Relaxed structures from a DFT study of an ordered monolayer of the alcohol C8H18O (R-OH → RO* + H*, R = octyl, H* on a surface anion) on bare α-Al2O3(0001)

They can include metastable forms, forms that only their symmetry keeps from distorting, and reference structures, such as a clean host or a free molecule. Many lattices were held, and may come from another functional. Learned potentials proposed many of the starting structures, and made any amorphous part.

A free molecule (8 C, 18 H and 1 O atoms), relaxed in rev-vdW-DF2:
27
pbc="F F F"
O 0.637 0 -5.323
C -0.285 0.003 -4.22
C 0.518 0.002 -2.933
C -0.37 0.003 -1.689
C 0.426 0.002 -0.383
C -0.456 0.003 0.865
C 0.336 -0.001 2.172
C -0.546 -0.002 3.421
C 0.258 -0.008 4.721
H 0.13 0.001 -6.155
H -0.939 -0.891 -4.258
H -0.936 0.899 -4.26
H 1.18 0.886 -2.929
H 1.175 -0.885 -2.928
H -1.033 0.889 -1.709
H -1.036 -0.88 -1.708
H 1.091 -0.882 -0.361
H 1.092 0.885 -0.361
H -1.124 -0.88 0.841
H -1.12 0.889 0.843
H 1.005 0.881 2.198
H 0.999 -0.887 2.194
H -1.207 0.883 3.397
H -1.213 -0.882 3.392
H 0.91 0.879 4.787
H -0.397 -0.008 5.604
H 0.904 -0.899 4.782

A free molecule (8 C, 18 H and 1 O atoms), relaxed in rev-vdW-DF2:
27
pbc="F F F"
O 0.438 -0.201 -5.431
C -0.364 -0.052 -4.25
C 0.446 -0.117 -2.961
C -0.427 -0.015 -1.709
C 0.377 -0.067 -0.409
C -0.487 0.032 0.848
C 0.32 -0.02 2.144
C -0.538 0.078 3.405
C 0.284 0.025 4.692
H 1.096 0.517 -5.445
H -1.087 -0.882 -4.289
H -0.943 0.892 -4.288
H 1.019 -1.061 -2.949
H 1.189 0.704 -2.958
H -1.169 -0.836 -1.712
H -1.009 0.925 -1.739
H 0.96 -1.007 -0.379
H 1.12 0.753 -0.407
H -1.071 0.972 0.818
H -1.23 -0.789 0.846
H 1.063 0.8 2.145
H 0.904 -0.96 2.174
H -1.28 -0.741 3.404
H -1.12 1.018 3.375
H 0.85 -0.918 4.76
H 1.012 0.851 4.73
H -0.353 0.098 5.586

A slab (8 Al, 8 C, 18 H and 13 O atoms), relaxed in rev-vdW-DF2 with the first 5 atoms held:
47
Lattice="4.4914 -1.5559 0 -0.8983 4.6676 0 0 0 36" pbc="T T F"
Al 0.001 0 1
O 2.917 -0.966 1.137
O 1.299 1.069 1.137
O 3.871 1.453 1.137
Al 0.899 2.593 2.002
Al 2.697 0.518 2.299
O -0.213 1.62 3.29
O 2.296 2.11 3.304
O 0.617 4.047 3.306
Al 4.487 -1.551 4.183
Al 0.907 2.595 4.637
O 3.129 -1.068 5.505
O 1.089 0.96 5.522
O 3.87 1.632 5.492
Al 2.659 0.517 6.433
Al -0.849 4.584 6.787
O 1.602 -0.488 7.623
O 2.491 1.965 7.639
O 4.17 -0.049 7.806
Al 1.045 2.627 8.369
H 3.577 -0.147 8.588
O 1.056 2.725 10.08
H 2.588 1.374 10.566
C 1.651 1.796 10.989
H 0.964 0.941 11.154
H 2.696 3.279 12.145
C 1.966 2.466 12.317
H 1.048 2.95 12.701
H 3.401 0.967 12.929
C 2.508 1.473 13.343
H 1.76 0.673 13.506
H 3.626 2.896 14.536
C 2.864 2.107 14.687
H 1.975 2.624 15.099
H -0.22 2.138 15.299
C 3.376 1.092 15.707
H 2.617 0.297 15.841
H -0.009 4.044 16.938
C 3.712 1.703 17.066
H 2.819 2.222 17.465
H 0.617 1.738 17.701
C -0.292 2.235 18.09
H 3.442 -0.12 18.19
H 0.753 3.642 19.396
C -0.007 2.844 19.462
H 3.572 1.737 19.89
H 0.362 2.088 20.173

A slab (8 Al, 8 C, 18 H and 13 O atoms), relaxed in rev-vdW-DF2 with the first 5 atoms held:
47
Lattice="4.4914 -1.5559 0 -0.8983 4.6676 0 0 0 36" pbc="T T F"
Al 0.001 0 1
O 2.917 -0.966 1.137
O 1.299 1.069 1.137
O 3.871 1.453 1.137
Al 0.899 2.593 2.002
Al 2.695 0.518 2.297
O -0.218 1.625 3.303
O 2.299 2.11 3.307
O 0.613 4.043 3.29
Al 0.007 0.002 4.182
Al 0.895 2.585 4.637
O 3.071 -1.055 5.495
O 1.101 0.937 5.504
O -0.611 3.244 5.521
Al 2.71 0.549 6.43
Al 3.494 3.111 6.787
O 2.368 1.962 7.617
O 4.049 -0.031 7.654
O 1.463 -0.48 7.791
Al 0.855 2.453 8.372
H 1.683 0.069 8.579
O 0.931 2.507 10.081
H 2.964 2.896 10.45
C 2.095 2.378 10.906
H 2.369 1.306 10.995
H 2.523 -0.634 12.192
C 1.838 2.953 12.289
H -0.23 2.37 12.446
H 2.773 2.868 12.873
C 0.697 2.273 13.037
H 0.905 1.186 13.104
C 0.483 2.84 14.44
H 0.312 3.932 14.372
H 2.88 0.787 14.615
H 1.411 2.72 15.031
H 3.971 -0.45 15.242
C 3.812 0.644 15.193
C 3.622 1.189 16.609
H 3.462 2.284 16.566
H 1.528 0.7 16.783
H 0.061 2.597 17.189
H 2.615 -0.554 17.376
C 2.46 0.54 17.355
C 2.287 1.059 18.781
H 2.101 2.147 18.79
H 1.441 0.57 19.29
H 3.195 0.874 19.381

A slab (8 Al, 8 C, 18 H and 13 O atoms), relaxed in rev-vdW-DF2 with the first 5 atoms held:
47
Lattice="4.4914 -1.5559 0 -0.8983 4.6676 0 0 0 36" pbc="T T F"
Al 0.001 0 1
O 2.917 -0.966 1.137
O 1.299 1.069 1.137
O 3.871 1.453 1.137
Al 0.899 2.593 2.002
Al 2.696 0.519 2.298
O -0.217 1.626 3.303
O 2.301 2.111 3.305
O 0.613 4.043 3.29
Al 0.008 0.004 4.183
Al 0.894 2.587 4.638
O 3.074 -1.055 5.496
O 1.105 0.94 5.501
O -0.611 3.245 5.522
Al 2.711 0.55 6.432
Al 3.497 3.113 6.789
O 2.374 1.963 7.632
O 4.063 -0.028 7.65
O 1.481 -0.469 7.768
Al 0.857 2.474 8.367
H 1.726 0.057 8.564
O 0.873 2.758 10.054
H 2.387 1.624 10.941
C 1.375 2.025 11.164
H 0.718 1.154 11.367
H 3.041 -0.924 12.212
C 1.437 2.912 12.401
H 0.442 3.372 12.549
H 2.832 1.658 13.488
C 1.847 2.137 13.652
H 1.133 1.307 13.816
H 3.556 -0.864 14.772
C 1.91 3 14.913
H 0.939 3.513 15.06
H 3.237 1.705 16.031
C 2.255 2.2 16.168
H 1.521 1.378 16.291
H 3.925 -0.811 17.332
C 2.285 3.041 17.444
H 1.306 3.542 17.579
H 3.603 1.741 18.558
C 2.613 2.22 18.691
H 1.888 1.388 18.774
H 4.247 -0.815 19.938
C 2.605 3.04 19.981
H 1.617 3.502 20.15
H 2.84 2.417 20.858

A slab (24 Al, 16 C, 36 H and 38 O atoms), relaxed in rev-vdW-DF2 with the first 15 atoms held:
114
Lattice="1.7966 12.4468 0 -4.4914 1.5559 0 0 0 36" pbc="T T F"
Al -4.49 1.556 1
Al -0.897 4.668 1
Al -1.796 9.335 1
O -1.574 0.59 1.137
O -3.192 2.625 1.137
O -0.621 3.009 1.137
O -2.472 5.258 1.137
O 0.401 5.737 1.137
O -1.519 7.677 1.137
O 1.121 8.369 1.137
O -0.498 10.404 1.137
O -2.417 12.344 1.137
Al -3.592 4.149 2.002
Al 0.001 7.261 2.002
Al -0.897 11.929 2.002
Al -1.786 2.089 2.303
Al -2.701 6.739 2.305
Al 0.896 9.845 2.295
O -0.24 1.606 3.325
O -2.205 3.666 3.301
O -3.899 5.592 3.292
O -1.122 6.298 3.297
O -3.105 8.338 3.282
O -0.288 8.747 3.305
O -1.989 10.955 3.298
O 0.543 11.453 3.325
O -1.164 13.368 3.308
Al -4.44 1.568 4.224
Al -0.916 4.67 4.21
Al -1.828 9.311 4.202
Al -0.869 11.919 4.514
Al -3.617 4.178 4.671
Al -0.012 7.246 4.652
O -3.397 2.52 5.492
O -2.318 5.194 5.494
O 0.207 5.608 5.493
O -1.516 7.942 5.477
O -3.177 9.822 5.451
O -0.641 3.245 5.552
O -0.64 10.433 5.614
O -2.331 12.508 5.585
O 0.34 12.845 5.659
Al -2.681 6.795 6.471
Al 0.883 9.724 6.504
Al -1.779 2.179 6.662
Al -0.965 4.734 6.821
Al -4.428 1.689 6.858
Al -1.842 9.284 6.903
Al -0.95 11.961 7.083
O -1.311 6.274 7.632
O -3.047 8.216 7.621
O -2.204 10.891 7.648
O -2.96 1.138 7.681
O -0.364 1.611 7.702
O -2.088 3.647 7.69
O -0.279 8.9 7.66
O 0.655 11.375 7.72
O 0.595 4.244 7.81
Al -0.06 7.286 8.364
Al -3.58 4.071 8.497
H -3.738 6.385 8.591
H 0.802 11.051 8.632
O 0.04 7.145 10.079
H -2.532 9.568 10.122
O -3.596 4.239 10.187
H -1.081 2.108 10.594
H 0.16 9.749 10.608
C 1.088 7.808 10.784
C -0.176 2.491 11.111
H -0.879 4.535 11.124
C 0.609 9.117 11.403
H -2.012 11.773 11.383
H -3.03 8.692 11.579
H 0.142 1.72 11.842
C -0.52 3.778 11.847
H -3.029 6.187 11.978
H -0.216 8.893 12.106
C -2.766 11.433 12.121
H 0.676 11.773 12.273
H -1.379 3.564 12.513
C -3.849 5.9 12.662
H -2.23 10.739 12.797
H -3.244 1.359 12.909
H -0.234 6.307 12.865
C 1.227 11.073 12.933
H -3.433 5.107 13.315
C 0.237 5.545 13.516
H -2.282 7.988 13.557
H 0.486 10.717 13.676
C -2.147 13.381 13.657
H -0.555 1.216 13.982
H -0.548 5.241 14.236
C -3.084 7.726 14.276
H -1.551 12.663 14.253
H 0.525 8.141 14.403
H -2.619 3.198 14.539
C 0.043 0.495 14.571
H -2.638 6.973 14.955
H -1.539 9.936 14.995
C 1.021 7.415 15.076
C -3.324 2.796 15.291
H 1.144 12.516 15.321
H 0.103 3.122 15.587
H 0.262 7.144 15.835
C -2.285 9.651 15.762
H -2.741 2.078 15.897
H 1.301 10.074 15.933
C -3.828 3.935 16.178
H -1.775 8.923 16.419
C -2.684 10.886 16.57
H -2.996 4.459 16.674
H -0.013 2.001 16.962
H -1.809 11.375 17.027
H 1.109 9.063 17.381

A slab (24 Al, 16 C, 36 H and 38 O atoms), relaxed in rev-vdW-DF2 with the first 15 atoms held:
114
Lattice="2.6948 7.7793 0 -5.3896 6.2234 0 0 0 36" pbc="T T F"
Al -0.897 4.668 1
Al -5.389 6.224 1
Al -1.796 9.335 1
O -0.621 3.009 1.137
O -2.472 5.258 1.137
O 0.401 5.737 1.137
O -4.091 7.293 1.137
O -1.519 7.677 1.137
O 1.121 8.369 1.137
O -3.37 9.925 1.137
O -0.498 10.404 1.137
O -2.417 12.344 1.137
Al 0.899 2.594 2.002
Al -3.592 4.149 2.002
Al 0.001 7.261 2.002
Al -1.792 2.071 2.302
Al 1.793 5.187 2.301
Al -2.691 6.745 2.301
O -0.218 1.632 3.28
O -2.193 3.675 3.304
O 0.625 4.052 3.3
O -3.889 5.594 3.297
O -1.12 6.28 3.315
O 1.416 6.775 3.324
O -3.093 8.333 3.289
O -0.285 8.731 3.327
O -1.999 10.943 3.299
Al -0.001 0.047 4.21
Al -0.878 4.655 4.217
Al -1.829 9.312 4.206
Al -0.896 11.922 4.51
Al 0.902 2.603 4.664
Al 0.023 7.27 4.666
O -0.619 3.22 5.488
O 0.179 5.627 5.527
O -4.27 7.173 5.46
O -1.513 7.887 5.496
O 1.347 8.255 5.5
O -3.146 9.83 5.499
O -2.354 5.121 5.58
O -2.312 12.462 5.603
O -0.677 10.422 5.67
Al 1.744 5.171 6.504
Al -2.747 6.807 6.487
Al -1.71 2.035 6.641
Al -0.793 4.593 6.851
Al -5.369 6.238 6.874
Al -1.758 9.229 6.853
Al -3.499 4.155 7.075
O -3.796 5.774 7.64
O 1.576 6.641 7.624
O -0.313 1.536 7.708
O -1.984 3.571 7.686
O 0.719 4.176 7.659
O -2.942 8.211 7.658
O -0.223 8.829 7.655
O -2.116 10.864 7.741
O -1.224 6.204 7.774
Al 0.175 7.308 8.435
Al -4.454 8.8 8.408
H -1.79 5.995 8.556
H -2.439 10.939 8.667
O -0.007 7.084 10.11
O -4.305 8.972 10.113
H -2.617 13.024 10.181
H -3.591 7.024 10.454
H -3.419 11.429 10.454
C -3.201 12.421 10.903
C -3.918 7.936 11.006
C 0.86 6.892 11.21
H -1.935 8.702 11.287
H -3.073 4.576 11.445
H -1.034 10.711 11.498
H -4.796 7.638 11.617
H 1.078 7.874 11.679
C -2.787 8.387 11.918
H 0.324 6.285 11.964
C -1.001 11.668 12.051
C -2.412 12.238 12.2
H -1.897 6.459 12.265
H -3.124 9.275 12.483
H -2.344 13.215 12.719
H -1.624 2.148 12.84
H -0.958 3.782 12.86
C -2.321 7.285 12.867
H -2.993 11.58 12.877
H -0.474 8.292 13.333
C -1.639 3.1 13.408
C -3.056 3.669 13.422
H -3.187 6.859 13.407
C -1.273 7.755 13.876
H -3.05 4.628 13.973
H -0.393 5.787 13.987
H -1.01 10.77 14.008
H 0.316 1.291 14.348
H -4.373 9.147 14.367
H -1.723 8.496 14.564
C -0.644 6.614 14.679
H 1.315 7.506 14.71
C -1.114 2.86 14.826
C 0.288 2.263 14.867
H 1.569 5.082 15.326
H -1.818 2.192 15.354
H -1.128 3.815 15.381
H -1.386 6.199 15.388
C 0.626 7.02 15.426
H 0.636 2.1 15.9
H -2.033 12.944 16.018
C 1.358 5.853 16.09
H 0.387 7.787 16.188
H 0.695 5.372 16.833
C -2.723 12.502 16.756
H -2.207 11.649 17.225
H -2.902 13.26 17.536

A slab (24 Al, 16 C, 36 H and 38 O atoms), relaxed in rev-vdW-DF2 with the first 15 atoms held:
114
Lattice="1.7966 12.4468 0 -4.4914 1.5559 0 0 0 36" pbc="T T F"
Al -4.49 1.556 1
Al -0.897 4.668 1
Al -1.796 9.335 1
O -1.574 0.59 1.137
O -3.192 2.625 1.137
O -0.621 3.009 1.137
O -2.472 5.258 1.137
O 0.401 5.737 1.137
O -1.519 7.677 1.137
O 1.121 8.369 1.137
O -0.498 10.404 1.137
O -2.417 12.344 1.137
Al -3.592 4.149 2.002
Al 0.001 7.261 2.002
Al -0.897 11.929 2.002
Al -1.799 2.065 2.294
Al -2.685 6.757 2.302
Al 0.893 9.851 2.307
O -0.195 1.62 3.297
O -2.152 3.676 3.321
O -3.86 5.59 3.305
O -1.139 6.275 3.324
O -3.102 8.334 3.302
O -0.303 8.704 3.295
O -2.018 10.964 3.301
O 0.489 11.45 3.283
O -1.186 13.413 3.307
Al -0.849 4.682 4.22
Al -1.811 9.335 4.214
Al 1.766 12.424 4.204
Al -3.565 4.144 4.511
Al -0.019 7.289 4.672
Al -0.913 11.909 4.653
O -1.383 0.48 5.457
O 0.198 5.63 5.488
O -3.209 9.859 5.498
O -0.685 10.273 5.502
O -2.421 12.606 5.478
O -3.34 2.658 5.6
O -0.538 3.175 5.581
O -1.533 7.912 5.552
O -2.355 5.069 5.653
Al -1.818 1.953 6.49
Al 0.921 9.898 6.472
Al -2.675 6.842 6.655
Al -1.854 9.399 6.831
Al -0.835 4.798 6.852
Al 1.731 12.392 6.906
Al -3.651 4.178 7.083
O -2.982 1.132 7.63
O -0.418 1.555 7.641
O -2.192 10.943 7.64
O -2.043 3.597 7.714
O -3.859 5.802 7.678
O -1.261 6.276 7.694
O -2.982 8.306 7.685
O 0.544 11.309 7.653
O -0.297 8.89 7.823
Al -0.948 11.99 8.368
Al 0.015 7.162 8.502
H -1.895 3.271 8.626
H -0.086 9.488 8.579
O -0.871 12.081 10.079
H -3.642 1.484 10.244
O -0.052 7.314 10.193
H -1.134 1.749 10.589
H -2.071 9.857 10.729
C -1.244 13.215 10.848
H -3.071 7.584 10.954
C 0.836 6.929 11.238
C -1.82 1.485 11.421
H -2.631 3.5 11.56
C -2.709 9.619 11.599
H -1.902 12.886 11.677
H 1.178 8.97 11.793
H -1.263 0.773 12.057
H 0.223 6.654 12.12
C -2.191 2.731 12.228
H -0.203 3.605 12.292
H -0.292 10.742 12.31
H -1.213 8.417 12.594
C -1.829 9.31 12.809
H -2.993 2.473 12.948
C -1.016 3.339 12.997
H -1.752 5.371 13.133
C -0.923 10.484 13.182
H -1.552 11.376 13.366
H -0.592 2.569 13.671
H -2.469 9.047 13.674
C -1.405 4.571 13.816
H 1.514 11.633 13.85
H 0.608 5.335 14.072
H 0.582 9.343 14.25
C -0.044 10.243 14.407
H -2.275 4.322 14.456
C -0.276 5.106 14.698
C 0.855 11.44 14.72
H -0.985 7.146 14.791
H 0.229 12.348 14.829
H -0.68 10.019 15.287
H -3.003 1.785 15.393
H 0.048 4.31 15.397
C -0.673 6.351 15.494
H -3.161 8.717 15.814
H -2.15 11.922 15.866
C -2.776 12.828 15.972
H -1.567 6.12 16.103
C -3.684 1.597 16.241
H -4.293 2.507 16.38
C 0.441 6.875 16.4
H 1.059 11.09 16.842
H 0.118 7.762 16.967
H -3.066 1.464 17.143
H 0.758 6.106 17.124

A slab (24 Al, 16 C, 36 H and 38 O atoms), relaxed in rev-vdW-DF2 with the first 15 atoms held:
114
Lattice="2.6948 7.7793 0 -5.3896 6.2234 0 0 0 36" pbc="T T F"
Al -0.897 4.668 1
Al -5.389 6.224 1
Al -1.796 9.335 1
O -0.621 3.009 1.137
O -2.472 5.258 1.137
O 0.401 5.737 1.137
O -4.091 7.293 1.137
O -1.519 7.677 1.137
O 1.121 8.369 1.137
O -3.37 9.925 1.137
O -0.498 10.404 1.137
O -2.417 12.344 1.137
Al 0.899 2.594 2.002
Al -3.592 4.149 2.002
Al 0.001 7.261 2.002
Al -2.693 6.742 2.303
Al 0.895 9.855 2.302
Al -3.59 11.412 2.304
O -0.209 1.618 3.302
O -2.186 3.671 3.31
O 0.607 4.043 3.298
O -3.873 5.615 3.316
O -1.121 6.291 3.294
O 1.396 6.778 3.283
O -3.09 8.346 3.302
O -0.282 8.714 3.29
O -2.02 10.95 3.318
Al -0.9 4.686 4.198
Al 2.676 7.762 4.201
Al -1.778 9.322 4.216
Al -0.006 7.256 4.635
Al -4.488 8.823 4.554
Al -3.596 4.162 4.661
O -2.271 5.134 5.54
O 0.227 5.631 5.486
O -1.511 7.9 5.503
O 1.314 8.259 5.468
O -0.674 10.299 5.503
O -2.421 12.589 5.491
O -0.596 3.199 5.553
O -4.261 7.281 5.59
O -3.257 9.797 5.582
Al 0.883 9.784 6.43
Al 1.815 5.241 6.558
Al -2.656 6.743 6.586
Al -0.873 4.736 6.789
Al -5.376 6.225 6.837
Al -1.753 9.367 6.852
Al -4.439 8.83 7.312
O -0.415 1.59 7.65
O -2.154 10.923 7.639
O 0.611 4.261 7.681
O -3.852 5.792 7.668
O -1.262 6.22 7.694
O 1.557 6.711 7.679
O -2.874 8.242 7.702
O -0.229 8.929 7.688
O -2.051 3.596 7.772
Al 0.009 7.287 8.178
Al -1.016 12.003 8.391
H -1.565 3.115 8.481
H 1.585 5.648 9.989
H -1.747 9.18 9.982
O -3.572 4.171 10.121
O -0.016 6.999 10.054
H -0.771 6.403 10.262
H 1.954 7.288 10.595
C 1.24 6.454 10.653
H -2.792 10.295 10.849
H 0.273 10.323 10.762
C -1.818 9.781 10.904
C -0.703 10.83 10.962
H 0.283 4.031 11.442
H -2.699 7.063 11.395
H -1.009 5.128 11.955
H -3.842 8.238 12.031
H -0.638 11.2 12.005
C 1.007 5.979 12.068
C -1.782 8.899 12.15
C 0.026 4.806 12.191
C -2.84 7.799 12.212
H -0.777 8.447 12.253
H -3.392 11.89 12.445
H 0.683 6.818 12.709
H -3.75 5.241 12.931
H -0.766 2.27 12.999
H -1.904 9.546 13.042
H -1.975 3.423 13.564
C 0.043 4.187 13.593
H -4.891 6.429 13.567
C -2.83 7.09 13.568
C -3.884 5.997 13.727
H -1.826 6.655 13.744
C -0.957 3.046 13.767
H 1.065 3.823 13.81
H -0.165 4.975 14.344
H -2.968 7.847 14.367
H 0.974 8.268 14.54
H -2.003 11.191 14.525
H -0.261 9.424 15.039
C -3.829 5.326 15.102
C -0.935 2.404 15.154
H -3.186 12.357 15.16
H -2.81 4.929 15.267
C 0.746 9.045 15.293
C -2.155 11.983 15.277
H 0.081 2.023 15.374
H -1.144 3.176 15.92
H -3.982 6.094 15.884
H -2.081 11.515 16.272
H -0.004 7.592 16.746
C 0.721 8.419 16.686
H 1.711 8.019 16.962
H 0.441 9.165 17.448

A slab (16 Al, 8 C, 18 H and 25 O atoms), relaxed in rev-vdW-DF2 with the first 10 atoms held:
67
Lattice="2.6948 7.7793 0 -4.4914 1.5559 0 0 0 36" pbc="T T F"
Al -4.49 1.556 1
Al -0.897 4.668 1
O -1.574 0.59 1.137
O -3.192 2.625 1.137
O -0.621 3.009 1.137
O -2.472 5.258 1.137
O 0.401 5.737 1.137
O -1.519 7.677 1.137
Al -3.592 4.149 2.002
Al 0.001 7.261 2.002
Al -1.796 2.073 2.301
Al -2.692 6.744 2.3
O -0.211 1.625 3.294
O -2.187 3.671 3.308
O 0.621 4.045 3.311
O -1.116 6.283 3.299
O 1.395 6.776 3.296
O -0.288 8.717 3.299
Al -0.006 0.003 4.194
Al -0.895 4.669 4.192
Al -3.586 4.141 4.617
Al 0.003 7.27 4.635
O -1.37 0.476 5.476
O -3.361 2.535 5.521
O -0.602 3.203 5.532
O -2.288 5.154 5.546
O 0.183 5.63 5.523
O -1.529 7.865 5.486
Al 1.765 5.228 6.447
Al -1.795 2.02 6.512
Al -0.862 4.638 6.797
Al -1.787 9.276 6.804
O -2.946 1.09 7.61
O 1.554 6.632 7.647
O -0.409 1.467 7.694
O -1.974 3.561 7.716
O 0.682 4.223 7.685
Al -3.589 4.086 7.806
O -1.218 6.217 7.78
Al 0.158 7.369 8.394
H -1.781 6.109 8.58
H -1.525 1.926 10.007
O -0.123 7.36 10.095
H -1.273 9.11 10.214
C -0.485 8.565 10.776
C -1.977 1.7 10.992
H -3.033 3.596 11.081
H -0.58 4.158 11.126
H -1.216 1.146 11.574
C -2.33 3.004 11.706
H -0.928 8.288 11.75
C -1.109 3.86 12.054
H -2.103 5.775 12.27
H 0.328 6.264 12.458
H -2.886 2.777 12.638
H -0.395 3.238 12.628
C -1.452 5.108 12.868
C -0.226 5.891 13.341
H -2.051 4.803 13.749
H -1.322 7.71 13.759
H 1.158 8.294 13.796
H 0.462 5.207 13.875
C -0.582 7.06 14.262
C 0.631 7.893 14.679
H -1.091 6.67 15.164
H 1.355 7.284 15.245
H -2.354 0.967 15.312

A slab (16 Al, 8 C, 18 H and 25 O atoms), relaxed in rev-vdW-DF2 with the first 10 atoms held:
67
Lattice="2.6948 7.7793 0 -4.4914 1.5559 0 0 0 36" pbc="T T F"
Al -4.49 1.556 1
Al -0.897 4.668 1
O -1.574 0.59 1.137
O -3.192 2.625 1.137
O -0.621 3.009 1.137
O -2.472 5.258 1.137
O 0.401 5.737 1.137
O -1.519 7.677 1.137
Al -3.592 4.149 2.002
Al 0.001 7.261 2.002
Al -1.799 2.068 2.301
Al -2.689 6.75 2.304
O -0.199 1.618 3.292
O -2.157 3.678 3.323
O 0.629 4.037 3.306
O -1.138 6.279 3.326
O 1.379 6.78 3.28
O -0.304 8.736 3.31
Al -0.852 4.674 4.244
Al 2.647 7.758 4.219
Al -3.571 4.146 4.515
Al -0.034 7.278 4.675
O -1.388 0.504 5.45
O 0.193 5.64 5.497
O -1.549 7.934 5.51
O -3.338 2.654 5.593
O -0.538 3.189 5.567
O -2.359 5.078 5.667
Al -1.802 1.977 6.497
Al 1.805 5.307 6.687
Al -0.832 4.851 6.899
Al 2.669 7.776 6.915
Al 0.862 2.662 7.088
O -2.955 1.161 7.641
O -0.394 1.6 7.632
O -2.031 3.629 7.724
O 0.632 4.269 7.691
O -1.255 6.336 7.711
O 1.472 6.761 7.709
Al -0.014 7.378 8.465
H -1.894 3.295 8.639
H -1.345 2.095 10.006
H -3.841 1.588 10.185
O -0.029 7.588 10.171
C -0.378 8.826 10.779
C -1.853 1.944 10.984
H -2.858 3.879 11.004
H -0.398 4.398 11.102
H -1.113 1.393 11.594
C -2.185 3.28 11.651
H -0.843 8.616 11.761
C -0.951 4.108 12.019
H -1.918 6.037 12.216
H 0.499 6.509 12.44
H -2.767 3.079 12.573
H -0.26 3.474 12.605
C -1.288 5.362 12.826
C -0.057 6.127 13.317
H -1.903 5.066 13.699
H -1.367 0.748 13.805
H 0.623 5.431 13.844
H -1.148 7.942 13.759
C -0.41 7.285 14.253
C 0.804 8.109 14.681
H -0.92 6.884 15.149
H 1.531 7.489 15.232
H -2.177 1.171 15.332

A slab (16 Al, 8 C, 18 H and 25 O atoms), relaxed in rev-vdW-DF2 with the first 10 atoms held:
67
Lattice="2.6948 7.7793 0 -4.4914 1.5559 0 0 0 36" pbc="T T F"
Al -4.49 1.556 1
Al -0.897 4.668 1
O -1.574 0.59 1.137
O -3.192 2.625 1.137
O -0.621 3.009 1.137
O -2.472 5.258 1.137
O 0.401 5.737 1.137
O -1.519 7.677 1.137
Al -3.592 4.149 2.002
Al 0.001 7.261 2.002
Al -1.796 2.073 2.301
Al -2.692 6.744 2.299
O -0.21 1.625 3.294
O -2.187 3.671 3.31
O 0.62 4.045 3.313
O -1.116 6.282 3.297
O 1.394 6.776 3.295
O -0.287 8.719 3.296
Al -0.006 0.003 4.193
Al -0.895 4.67 4.194
Al -3.587 4.141 4.619
Al 0.005 7.272 4.632
O -1.368 0.479 5.471
O -3.361 2.535 5.525
O -0.602 3.203 5.536
O 0.177 5.63 5.521
O -1.526 7.864 5.477
O -2.288 5.156 5.55
Al 1.761 5.23 6.431
Al -1.795 2.016 6.517
Al -0.864 4.641 6.805
Al -1.783 9.274 6.801
O -2.946 1.075 7.611
O 1.552 6.628 7.615
O -0.412 1.461 7.701
O -1.978 3.56 7.715
O 0.686 4.221 7.683
Al -3.595 4.082 7.804
O -1.219 6.217 7.815
Al 0.166 7.352 8.397
H -1.837 6.11 8.572
H -2.171 2.139 10.062
O 0.109 7.278 10.116
H 2.082 7.942 10.377
C 1.086 8.002 10.869
C -1.999 1.687 11.057
H -0.001 2.517 11.226
H -1.586 4.473 11.205
H -2.963 1.727 11.597
C -0.941 2.491 11.814
H 1.199 7.514 11.854
C -1.377 3.92 12.144
H 0.59 4.796 12.381
H -0.995 6.704 12.511
H -2.333 3.883 12.7
H -0.687 1.968 12.758
C -0.345 4.693 12.965
C -0.819 6.078 13.408
H -0.387 8.825 13.831
H -0.085 4.094 13.861
H -1.796 5.986 13.92
H 1.166 6.808 13.862
C 0.171 6.778 14.342
C -0.255 8.195 14.727
H 0.3 6.167 15.256
H -1.215 8.187 15.268
H -2.203 0.903 15.373
